Relaxed structures from a DFT study of these cases:
- tricarbonyl(trimethylenemethane)ruthenium adsorbed on a full inhibitor layer of iodoethane (bound by EtI → C2H5* + I*; 2.7 per nm²) on bare Cu(111)
- the reaction Ru(tmm)(CO)3 → Ru(tmm)(CO)2* + CO* (Ru(tmm)(CO)3 = tricarbonyl(trimethylenemethane)ruthenium) at a full inhibitor layer of iodoethane (bound by EtI → C2H5* + I*; 2.7 per nm²) on bare Cu(111)
- tricarbonyl(trimethylenemethane)ruthenium adsorbed on a full inhibitor layer of iodoethane (bound by EtI → C2H5* + I*; 2.7 per nm²), less one molecule per cell, on bare Cu(111)
- the reaction Ru(tmm)(CO)3 → Ru(tmm)(CO)2* + CO* (Ru(tmm)(CO)3 = tricarbonyl(trimethylenemethane)ruthenium) at a full inhibitor layer of iodoethane (bound by EtI → C2H5* + I*; 2.7 per nm²), less one molecule per cell, on bare Cu(111)

They can include metastable forms and reference structures, such as a clean host or a free molecule. Learned potentials proposed many of the starting structures, and made any amorphous part.

A slab (C15Cu108H26I4O3Ru), relaxed in r2SCAN+rVV10 with the first 54 atoms held:
157
Lattice="13.0813 0 0 -6.5407 11.3288 0 0 0 27.5" pbc="T T F"
Cu 2.907 0 6
Cu 7.267 0 6
Cu 11.628 0 6
Cu 0.727 1.259 6
Cu 5.087 1.259 6
Cu 9.448 1.259 6
Cu -1.454 2.518 6
Cu 2.907 2.518 6
Cu 7.267 2.518 6
Cu 0.727 3.776 6
Cu 5.087 3.776 6
Cu 9.448 3.776 6
Cu -1.454 5.035 6
Cu 2.907 5.035 6
Cu 7.267 5.035 6
Cu -3.634 6.294 6
Cu 0.727 6.294 6
Cu 5.087 6.294 6
Cu -1.454 7.553 6
Cu 2.907 7.553 6
Cu 7.267 7.553 6
Cu -3.634 8.811 6
Cu 0.727 8.811 6
Cu 5.087 8.811 6
Cu -5.814 10.07 6
Cu -1.453 10.07 6
Cu 2.907 10.07 6
Cu 1.454 0 8.055
Cu 5.814 0 8.055
Cu 10.174 0 8.055
Cu -0.727 1.259 8.055
Cu 3.634 1.259 8.055
Cu 7.994 1.259 8.055
Cu 1.454 2.518 8.055
Cu 5.814 2.518 8.055
Cu 10.174 2.518 8.055
Cu -0.727 3.776 8.055
Cu 3.634 3.776 8.055
Cu 7.994 3.776 8.055
Cu -2.907 5.035 8.055
Cu 1.454 5.035 8.055
Cu 5.814 5.035 8.055
Cu -0.727 6.294 8.055
Cu 3.634 6.294 8.055
Cu 7.994 6.294 8.055
Cu -2.907 7.553 8.055
Cu 1.454 7.553 8.055
Cu 5.814 7.553 8.055
Cu -5.087 8.811 8.055
Cu -0.727 8.811 8.055
Cu 3.634 8.811 8.055
Cu -2.907 10.07 8.055
Cu 1.454 10.07 8.055
Cu 5.814 10.07 8.055
Cu 10.895 1.248 10.077
Cu 2.198 1.261 10.13
Cu 6.538 1.259 10.097
Cu -0.006 2.509 10.056
Cu 4.359 2.494 10.105
Cu 8.723 2.491 10.117
Cu 2.174 3.768 10.078
Cu 6.515 3.766 10.118
Cu 10.882 3.786 10.116
Cu -0.013 5.047 10.116
Cu 4.357 5.034 10.105
Cu 8.714 5.023 10.099
Cu -2.187 6.287 10.074
Cu 2.184 6.271 10.116
Cu 6.544 6.274 10.099
Cu -0.004 7.543 10.101
Cu 4.347 7.547 10.099
Cu 8.719 7.544 10.145
Cu -2.187 8.799 10.147
Cu 2.187 8.819 10.118
Cu 6.546 8.801 10.098
Cu -0.002 10.049 10.098
Cu 4.366 10.048 10.105
Cu -4.368 10.066 10.072
Cu -2.192 11.309 10.097
Cu 2.165 11.32 10.107
Cu 6.514 11.305 10.131
Cu 5.061 1.236 12.121
Cu 0.695 1.294 12.081
Cu -1.437 2.534 12.073
Cu 7.249 2.483 12.134
Cu 9.462 3.738 12.147
Cu 0.683 3.761 12.074
Cu 7.259 5.02 12.137
Cu -3.615 6.286 12.142
Cu 0.737 6.251 12.15
Cu 5.077 6.263 12.104
Cu -1.471 7.521 12.146
Cu 2.93 7.543 12.132
Cu 7.289 7.523 12.146
Cu 0.73 8.803 12.136
Cu 5.108 8.813 12.124
Cu -1.451 10.026 12.144
Cu -5.815 10.085 12.15
Cu -3.658 11.327 12.147
Cu 0.744 11.314 12.105
Cu 11.607 0.015 12.208
Cu 9.491 1.237 12.164
Cu 2.885 2.537 12.206
Cu 5.046 3.739 12.158
Cu 2.888 4.978 12.165
Cu -1.483 5.065 12.197
Cu -3.684 8.877 12.192
Cu 2.948 10.076 12.16
C 10.127 0.026 13.922
C 3.608 3.836 13.925
C -2.073 6.098 13.936
C -4.372 10.079 13.891
H -5.441 10.208 14.143
H -3.944 11.068 14.143
H 9.412 0.831 14.175
H 4.679 3.839 14.197
H 3.279 4.858 14.189
H -3.142 6.206 14.186
H -1.631 7.076 14.191
H 3.037 10.437 14.202
I 5.895 0.007 14.367
I 7.958 3.741 14.387
I 5.746 7.471 14.371
I 1.482 7.553 14.387
H 11.845 1.12 14.728
H 3.195 1.825 14.712
H 1.798 2.906 14.735
H 5.52 10.695 14.734
H -1.929 4.07 14.753
H -0.397 4.952 14.758
H -4.248 8.084 14.783
H -2.712 8.965 14.783
C 11.327 0.165 14.867
C 2.884 2.862 14.862
C -1.476 5.054 14.892
C -3.793 9.07 14.89
H 10.99 0.117 15.91
H 3.109 3.111 15.907
H -1.654 5.357 15.932
H -3.989 9.413 15.913
O 1.195 0.438 16.42
C 0.726 1.248 17.079
O 10.252 2.692 17.08
O 1.258 5.046 17.09
C 11.321 2.649 17.486
C 0.757 4.098 17.49
Ru -0.02 2.535 18.276
H -0.073 0.136 19.823
H 2.069 1.364 19.832
C -0.586 1.087 19.888
C 1.507 2.288 19.896
H 11.431 1.04 20.083
H 2.083 3.182 20.098
C -0.566 3.474 20.237
C 0.144 2.236 20.326
H -1.63 3.481 20.439
H -0.036 4.395 20.446

A slab (C15Cu108H26I4O3Ru), relaxed in r2SCAN+rVV10 with the first 54 atoms held:
157
Lattice="13.0813 0 0 -6.5407 11.3288 0 0 0 27.5" pbc="T T F"
Cu 2.907 0 6
Cu 7.267 0 6
Cu 11.628 0 6
Cu 0.727 1.259 6
Cu 5.087 1.259 6
Cu 9.448 1.259 6
Cu -1.454 2.518 6
Cu 2.907 2.518 6
Cu 7.267 2.518 6
Cu 0.727 3.776 6
Cu 5.087 3.776 6
Cu 9.448 3.776 6
Cu -1.454 5.035 6
Cu 2.907 5.035 6
Cu 7.267 5.035 6
Cu -3.634 6.294 6
Cu 0.727 6.294 6
Cu 5.087 6.294 6
Cu -1.454 7.553 6
Cu 2.907 7.553 6
Cu 7.267 7.553 6
Cu -3.634 8.811 6
Cu 0.727 8.811 6
Cu 5.087 8.811 6
Cu -5.814 10.07 6
Cu -1.453 10.07 6
Cu 2.907 10.07 6
Cu 1.454 0 8.055
Cu 5.814 0 8.055
Cu 10.174 0 8.055
Cu -0.727 1.259 8.055
Cu 3.634 1.259 8.055
Cu 7.994 1.259 8.055
Cu 1.454 2.518 8.055
Cu 5.814 2.518 8.055
Cu 10.174 2.518 8.055
Cu -0.727 3.776 8.055
Cu 3.634 3.776 8.055
Cu 7.994 3.776 8.055
Cu -2.907 5.035 8.055
Cu 1.454 5.035 8.055
Cu 5.814 5.035 8.055
Cu -0.727 6.294 8.055
Cu 3.634 6.294 8.055
Cu 7.994 6.294 8.055
Cu -2.907 7.553 8.055
Cu 1.454 7.553 8.055
Cu 5.814 7.553 8.055
Cu -5.087 8.811 8.055
Cu -0.727 8.811 8.055
Cu 3.634 8.811 8.055
Cu -2.907 10.07 8.055
Cu 1.454 10.07 8.055
Cu 5.814 10.07 8.055
Cu 10.896 1.246 10.077
Cu 2.199 1.259 10.132
Cu 6.537 1.255 10.098
Cu -0.005 2.508 10.055
Cu 4.359 2.491 10.105
Cu 8.723 2.489 10.114
Cu 2.173 3.765 10.078
Cu 6.515 3.764 10.117
Cu 10.883 3.785 10.115
Cu -0.014 5.046 10.118
Cu 4.357 5.031 10.104
Cu 8.715 5.024 10.099
Cu -2.187 6.286 10.076
Cu 2.184 6.271 10.116
Cu 6.544 6.274 10.097
Cu -0.005 7.542 10.103
Cu 4.347 7.545 10.099
Cu 8.719 7.543 10.147
Cu -2.187 8.798 10.149
Cu 2.187 8.818 10.122
Cu 6.547 8.801 10.1
Cu -0.002 10.047 10.099
Cu 4.366 10.045 10.106
Cu -4.368 10.064 10.073
Cu -2.193 11.307 10.1
Cu 2.165 11.318 10.107
Cu 6.515 11.303 10.13
Cu 5.06 1.232 12.125
Cu 0.694 1.295 12.078
Cu -1.437 2.533 12.072
Cu 7.249 2.479 12.13
Cu 9.465 3.738 12.14
Cu 0.682 3.761 12.074
Cu 7.258 5.02 12.131
Cu -3.613 6.287 12.148
Cu 5.075 6.258 12.099
Cu 2.93 7.543 12.135
Cu 7.291 7.523 12.146
Cu 0.731 8.8 12.139
Cu 5.11 8.807 12.126
Cu -1.451 10.025 12.146
Cu 0.745 11.311 12.106
Cu 11.61 0.01 12.2
Cu 9.492 1.236 12.158
Cu 2.886 2.536 12.21
Cu 5.046 3.733 12.157
Cu 2.886 4.977 12.159
Cu -1.483 5.065 12.2
Cu 0.737 6.252 12.151
Cu -1.472 7.521 12.151
Cu -3.685 8.88 12.194
Cu -5.811 10.085 12.155
Cu 2.951 10.077 12.168
Cu -3.662 11.326 12.156
C 3.593 3.818 13.921
C -2.096 6.13 13.93
C -4.401 10.124 13.912
C 3.589 11.327 13.922
H 9.475 0.855 14.17
H 4.663 3.826 14.198
H 3.266 4.845 14.165
H -3.163 6.245 14.186
H -1.649 7.107 14.185
H -5.471 10.25 14.164
H 2.979 10.452 14.213
H -3.97 11.112 14.163
I 5.907 0.002 14.373
I 7.963 3.735 14.373
I 5.763 7.425 14.368
I 1.49 7.533 14.399
H 11.981 0.931 14.652
H 1.781 2.862 14.71
H -0.43 4.949 14.74
C 11.353 0.056 14.845
H 3.219 1.835 14.782
H -1.981 4.11 14.766
H -4.27 8.118 14.78
H -2.734 8.999 14.776
H 5.434 10.491 14.751
C 2.862 2.864 14.876
C -1.504 5.084 14.886
C -3.814 9.103 14.893
H 11.038 0.113 15.894
H 3.035 3.17 15.914
H -1.655 5.403 15.925
H -3.998 9.426 15.925
H 9.037 0.77 16.595
O -0.593 2.568 16.756
H 7.671 1.936 16.964
C 8.556 1.42 17.316
C 11.528 2.639 17.375
O 8.945 5.447 17.506
C 9.34 4.431 17.857
H 3.912 11.246 18.445
Ru 9.969 2.733 18.481
C 8.667 1.121 18.708
C 9.928 0.584 19.118
H 7.225 2.64 19.269
C 8.117 2.111 19.581
C 10.888 3.41 20.012
H 10.114 0.438 20.174
H 8.26 2.004 20.648
O -1.669 3.781 20.958

A slab (C15Cu108H26I4O3Ru), relaxed in r2SCAN+rVV10 with the first 54 atoms held:
157
Lattice="13.0813 0 0 -6.5407 11.3288 0 0 0 27.5" pbc="T T F"
Cu 2.907 0 6
Cu 7.267 0 6
Cu 11.628 0 6
Cu 0.727 1.259 6
Cu 5.087 1.259 6
Cu 9.448 1.259 6
Cu -1.454 2.518 6
Cu 2.907 2.518 6
Cu 7.267 2.518 6
Cu 0.727 3.776 6
Cu 5.087 3.776 6
Cu 9.448 3.776 6
Cu -1.454 5.035 6
Cu 2.907 5.035 6
Cu 7.267 5.035 6
Cu -3.634 6.294 6
Cu 0.727 6.294 6
Cu 5.087 6.294 6
Cu -1.454 7.553 6
Cu 2.907 7.553 6
Cu 7.267 7.553 6
Cu -3.634 8.811 6
Cu 0.727 8.811 6
Cu 5.087 8.811 6
Cu -5.814 10.07 6
Cu -1.453 10.07 6
Cu 2.907 10.07 6
Cu 1.454 0 8.055
Cu 5.814 0 8.055
Cu 10.174 0 8.055
Cu -0.727 1.259 8.055
Cu 3.634 1.259 8.055
Cu 7.994 1.259 8.055
Cu 1.454 2.518 8.055
Cu 5.814 2.518 8.055
Cu 10.174 2.518 8.055
Cu -0.727 3.776 8.055
Cu 3.634 3.776 8.055
Cu 7.994 3.776 8.055
Cu -2.907 5.035 8.055
Cu 1.454 5.035 8.055
Cu 5.814 5.035 8.055
Cu -0.727 6.294 8.055
Cu 3.634 6.294 8.055
Cu 7.994 6.294 8.055
Cu -2.907 7.553 8.055
Cu 1.454 7.553 8.055
Cu 5.814 7.553 8.055
Cu -5.087 8.811 8.055
Cu -0.727 8.811 8.055
Cu 3.634 8.811 8.055
Cu -2.907 10.07 8.055
Cu 1.454 10.07 8.055
Cu 5.814 10.07 8.055
Cu -0.009 2.507 10.042
Cu 6.54 1.25 10.105
Cu 10.89 1.246 10.096
Cu 2.188 1.26 10.14
Cu 4.36 2.492 10.095
Cu 8.72 2.485 10.115
Cu 2.176 3.77 10.07
Cu 6.517 3.764 10.115
Cu 10.893 3.765 10.135
Cu -0.017 5.049 10.112
Cu 4.358 5.035 10.097
Cu 8.717 5.017 10.101
Cu -2.188 6.283 10.073
Cu 2.185 6.275 10.117
Cu 6.544 6.27 10.096
Cu -0.007 7.545 10.1
Cu 8.716 7.539 10.143
Cu 4.343 7.554 10.102
Cu -2.192 8.798 10.146
Cu 2.19 8.827 10.127
Cu 6.539 8.796 10.096
Cu 0 10.047 10.106
Cu -4.363 10.059 10.073
Cu -2.196 11.306 10.09
Cu 2.161 11.316 10.112
Cu 6.536 11.303 10.1
Cu 4.358 10.068 10.151
Cu 5.05 1.24 12.106
Cu 0.74 1.295 12.108
Cu 7.232 2.48 12.132
Cu 5.04 3.748 12.147
Cu 9.45 3.722 12.149
Cu 0.691 3.781 12.052
Cu 7.255 5.013 12.139
Cu -3.618 6.271 12.145
Cu 0.731 6.251 12.136
Cu 5.07 6.273 12.088
Cu -1.481 7.516 12.144
Cu 7.285 7.512 12.136
Cu 2.922 7.569 12.138
Cu 0.718 8.795 12.143
Cu 5.093 8.829 12.144
Cu -5.794 10.048 12.145
Cu -1.456 10.021 12.144
Cu 0.714 11.307 12.135
Cu 11.69 0.027 12.2
Cu 9.46 1.209 12.183
Cu -1.448 2.534 12.151
Cu 2.891 2.545 12.188
Cu 2.892 4.99 12.156
Cu -1.493 5.06 12.19
Cu -3.684 8.863 12.199
Cu -3.655 11.316 12.153
Cu 2.922 10.132 12.258
C -0.591 1.417 13.534
C 3.607 3.904 13.903
C -2.161 6.11 13.909
C -4.463 10.04 13.923
C 2.828 11.216 14.048
H 9.551 0.967 14.206
H 4.669 3.798 14.189
H 3.381 4.952 14.169
H -3.229 6.225 14.164
H -1.713 7.083 14.175
H -5.539 10.153 14.16
H -4.043 11.031 14.172
I 5.566 0.071 14.389
I 7.933 3.679 14.382
I 5.799 7.348 14.355
I 1.401 7.465 14.377
H 1.793 11.067 14.363
H 2.906 1.94 14.625
O -0.518 1.428 14.723
H 1.694 3.219 14.704
H -2.048 4.079 14.734
H -0.498 4.925 14.709
C 2.761 3.008 14.812
H -4.326 8.035 14.782
H -2.793 8.921 14.788
H 4.803 10.577 14.768
C -1.572 5.054 14.856
C -3.874 9.02 14.902
H 3.544 9.37 14.952
C 3.745 10.44 14.988
H 3.025 3.181 15.862
H -1.719 5.367 15.896
H -4.058 9.335 15.937
H 3.578 10.771 16.019
H 2.039 0.191 16.297
H 6.525 10.108 16.436
Ru -0.375 1.58 16.907
C 0.164 3.377 17.077
C 1.687 0.727 17.171
C 10.858 1.893 17.167
O 0.559 4.429 17.328
C 6.229 10.684 17.307
O 9.75 2.074 17.42
H 2.396 1.403 17.634
H 5.384 10.303 17.866
C 0.663 0.148 17.975
C 0.101 1.069 18.936
H 0.766 1.766 19.432
H 12.332 0.744 19.523

A slab (C15Cu108H26I4O3Ru), relaxed in r2SCAN+rVV10 with the first 54 atoms held:
157
Lattice="13.0813 0 0 -6.5407 11.3288 0 0 0 27.5" pbc="T T F"
Cu 2.907 0 6
Cu 7.267 0 6
Cu 11.628 0 6
Cu 0.727 1.259 6
Cu 5.087 1.259 6
Cu 9.448 1.259 6
Cu -1.454 2.518 6
Cu 2.907 2.518 6
Cu 7.267 2.518 6
Cu 0.727 3.776 6
Cu 5.087 3.776 6
Cu 9.448 3.776 6
Cu -1.454 5.035 6
Cu 2.907 5.035 6
Cu 7.267 5.035 6
Cu -3.634 6.294 6
Cu 0.727 6.294 6
Cu 5.087 6.294 6
Cu -1.454 7.553 6
Cu 2.907 7.553 6
Cu 7.267 7.553 6
Cu -3.634 8.811 6
Cu 0.727 8.811 6
Cu 5.087 8.811 6
Cu -5.814 10.07 6
Cu -1.453 10.07 6
Cu 2.907 10.07 6
Cu 1.454 0 8.055
Cu 5.814 0 8.055
Cu 10.174 0 8.055
Cu -0.727 1.259 8.055
Cu 3.634 1.259 8.055
Cu 7.994 1.259 8.055
Cu 1.454 2.518 8.055
Cu 5.814 2.518 8.055
Cu 10.174 2.518 8.055
Cu -0.727 3.776 8.055
Cu 3.634 3.776 8.055
Cu 7.994 3.776 8.055
Cu -2.907 5.035 8.055
Cu 1.454 5.035 8.055
Cu 5.814 5.035 8.055
Cu -0.727 6.294 8.055
Cu 3.634 6.294 8.055
Cu 7.994 6.294 8.055
Cu -2.907 7.553 8.055
Cu 1.454 7.553 8.055
Cu 5.814 7.553 8.055
Cu -5.087 8.811 8.055
Cu -0.727 8.811 8.055
Cu 3.634 8.811 8.055
Cu -2.907 10.07 8.055
Cu 1.454 10.07 8.055
Cu 5.814 10.07 8.055
Cu -0.006 2.509 10.022
Cu 2.19 1.26 10.137
Cu 6.545 1.261 10.089
Cu 10.908 1.262 10.108
Cu 4.364 2.496 10.098
Cu 8.728 2.486 10.118
Cu 2.164 3.756 10.092
Cu 6.515 3.764 10.126
Cu -0.012 5.033 10.134
Cu 4.366 5.025 10.108
Cu 8.72 5.016 10.104
Cu -2.187 6.281 10.076
Cu 2.18 6.281 10.098
Cu 6.545 6.268 10.104
Cu -0.012 7.538 10.099
Cu 4.347 7.539 10.103
Cu 8.716 7.54 10.144
Cu -2.19 8.797 10.141
Cu 2.186 8.818 10.12
Cu 6.543 8.797 10.094
Cu 0 10.047 10.091
Cu 4.362 10.042 10.105
Cu -4.37 10.059 10.07
Cu -2.195 11.31 10.089
Cu 2.172 11.32 10.102
Cu 6.524 11.313 10.125
Cu 10.904 3.767 10.152
Cu 5.076 1.221 12.093
Cu 0.713 1.264 12.105
Cu 7.254 2.485 12.131
Cu 0.714 3.789 12.13
Cu 2.895 5.011 12.113
Cu 7.257 5.012 12.142
Cu -3.62 6.283 12.146
Cu 0.742 6.267 12.149
Cu 5.071 6.254 12.123
Cu -1.48 7.528 12.148
Cu 2.926 7.546 12.141
Cu 7.289 7.52 12.139
Cu 0.716 8.805 12.122
Cu 5.1 8.806 12.126
Cu -1.457 10.025 12.137
Cu -5.815 10.069 12.145
Cu -3.65 11.304 12.142
Cu 0.732 11.317 12.089
Cu 9.497 1.216 12.189
Cu -1.42 2.53 12.192
Cu 2.921 2.523 12.202
Cu 5.025 3.744 12.203
Cu 9.471 3.727 12.153
Cu -1.488 5.087 12.21
Cu -3.688 8.876 12.194
Cu 2.938 10.087 12.17
Cu 5.081 11.317 12.172
C 0.132 2.508 13.515
C -2.16 6.23 13.903
C -4.389 10.135 13.902
C 3.248 11.29 13.942
C 3.875 3.278 13.981
H -3.232 6.335 14.149
H -5.467 10.251 14.13
H -3.98 11.14 14.133
H 9.128 0.804 14.21
H 3.419 2.303 14.231
H -1.734 7.219 14.154
H 2.622 10.411 14.175
H 4.925 3.136 14.278
I 7.998 3.722 14.385
I 5.817 7.478 14.364
I 1.432 7.618 14.376
I -0.672 11.327 14.355
O 0.247 2.483 14.703
H 2.164 4.45 14.663
H 3.686 5.342 14.666
H 5.162 10.5 14.665
H 11.527 0.919 14.844
H -1.988 4.22 14.763
C 3.239 4.363 14.84
H -0.478 5.135 14.777
H -4.252 8.165 14.837
H -2.722 9.057 14.818
C -1.561 5.216 14.886
C -3.803 9.155 14.923
C 4.45 11.302 14.878
H 3.37 4.131 15.903
H -1.763 5.534 15.916
H -3.997 9.512 15.942
H 4.117 11.161 15.913
H 2.758 1.055 16.117
H -5.854 11.002 16.16
Ru 0.349 2.409 16.887
C 2.423 1.528 17.036
C 0.414 0.167 17.087
C -1.502 2.62 17.189
C 0.781 4.223 17.188
H 3.148 2.155 17.539
O 10.464 2.708 17.454
O 1.061 5.298 17.486
H 6.119 11.07 17.628
C 1.409 0.889 17.804
C 0.866 1.723 18.853
H 0.031 1.343 19.431
H 1.542 2.376 19.393

A slab (C8Cu108H20I4), relaxed in r2SCAN+rVV10 with the first 54 atoms held:
140
Lattice="13.0813 0 0 -6.5407 11.3288 0 0 0 22.5" pbc="T T F"
Cu 2.907 0 6
Cu 7.267 0 6
Cu 11.628 0 6
Cu 0.727 1.259 6
Cu 5.087 1.259 6
Cu 9.448 1.259 6
Cu -1.454 2.518 6
Cu 2.907 2.518 6
Cu 7.267 2.518 6
Cu 0.727 3.776 6
Cu 5.087 3.776 6
Cu 9.448 3.776 6
Cu -1.454 5.035 6
Cu 2.907 5.035 6
Cu 7.267 5.035 6
Cu -3.634 6.294 6
Cu 0.727 6.294 6
Cu 5.087 6.294 6
Cu -1.454 7.553 6
Cu 2.907 7.553 6
Cu 7.267 7.553 6
Cu -3.634 8.811 6
Cu 0.727 8.811 6
Cu 5.087 8.811 6
Cu -5.814 10.07 6
Cu -1.453 10.07 6
Cu 2.907 10.07 6
Cu 1.454 0 8.056
Cu 5.814 0 8.056
Cu 10.174 0 8.056
Cu -0.727 1.259 8.056
Cu 3.634 1.259 8.056
Cu 7.994 1.259 8.056
Cu 1.454 2.518 8.056
Cu 5.814 2.518 8.056
Cu 10.174 2.518 8.056
Cu -0.727 3.776 8.056
Cu 3.634 3.776 8.056
Cu 7.994 3.776 8.056
Cu -2.907 5.035 8.056
Cu 1.454 5.035 8.056
Cu 5.814 5.035 8.056
Cu -0.727 6.294 8.056
Cu 3.634 6.294 8.056
Cu 7.994 6.294 8.056
Cu -2.907 7.553 8.056
Cu 1.454 7.553 8.056
Cu 5.814 7.553 8.056
Cu -5.087 8.811 8.056
Cu -0.727 8.811 8.056
Cu 3.634 8.811 8.056
Cu -2.907 10.07 8.056
Cu 1.454 10.07 8.056
Cu 5.814 10.07 8.056
Cu 10.899 1.248 10.076
Cu 2.2 1.257 10.13
Cu 6.541 1.259 10.09
Cu -0.005 2.509 10.056
Cu 4.359 2.494 10.105
Cu 8.724 2.489 10.115
Cu 2.176 3.757 10.079
Cu 6.509 3.763 10.129
Cu 10.885 3.786 10.118
Cu -0.012 5.044 10.121
Cu 4.364 5.027 10.111
Cu 8.711 5.021 10.101
Cu -2.187 6.283 10.075
Cu 2.179 6.28 10.1
Cu 6.541 6.272 10.106
Cu -0.007 7.541 10.101
Cu 4.35 7.544 10.105
Cu 8.716 7.542 10.146
Cu -2.188 8.796 10.145
Cu 2.191 8.819 10.121
Cu 6.546 8.801 10.1
Cu -0.002 10.048 10.093
Cu 4.371 10.047 10.104
Cu -4.37 10.062 10.073
Cu -2.196 11.307 10.093
Cu 2.169 11.318 10.104
Cu 6.517 11.306 10.131
Cu 5.072 1.219 12.096
Cu 0.698 1.299 12.08
Cu -1.43 2.538 12.071
Cu 7.255 2.482 12.131
Cu 9.467 3.739 12.144
Cu 0.7 3.763 12.084
Cu 2.883 5.001 12.111
Cu 7.25 5.012 12.145
Cu 5.067 6.25 12.128
Cu -3.616 6.282 12.141
Cu -1.472 7.518 12.148
Cu 2.929 7.538 12.142
Cu 7.287 7.519 12.145
Cu 0.728 8.81 12.125
Cu 5.11 8.813 12.127
Cu -1.455 10.022 12.139
Cu 0.749 11.316 12.096
Cu 11.615 0.017 12.199
Cu 9.501 1.235 12.162
Cu 2.892 2.523 12.219
Cu 5.011 3.738 12.205
Cu -1.477 5.066 12.202
Cu 0.742 6.257 12.154
Cu -3.685 8.869 12.19
Cu -5.812 10.087 12.156
Cu 2.956 10.077 12.163
Cu -3.663 11.307 12.15
C 10.114 0.038 13.919
C -2.079 6.118 13.937
C -4.387 10.151 13.913
C 3.83 3.237 14
H 9.384 0.834 14.158
H -3.149 6.215 14.185
H -1.651 7.102 14.191
H -5.456 10.273 14.167
H 3.035 10.446 14.205
H -3.954 11.137 14.172
H 3.502 2.22 14.269
H 4.901 3.221 14.259
I 8.001 3.723 14.394
I 5.772 7.495 14.373
I 1.447 7.643 14.388
I -0.63 11.317 14.352
H 11.829 1.155 14.699
H 2.031 4.258 14.703
H 3.475 5.27 14.712
H -4.248 8.133 14.749
H -1.894 4.089 14.753
H -0.387 5.009 14.778
H -2.717 9.021 14.764
H 5.498 10.73 14.755
C 11.309 0.207 14.864
C 3.11 4.255 14.878
C -1.469 5.085 14.899
C -3.797 9.118 14.88
H 10.969 0.191 15.906
H 3.27 4.024 15.938
H -1.667 5.38 15.936
H -3.987 9.424 15.916
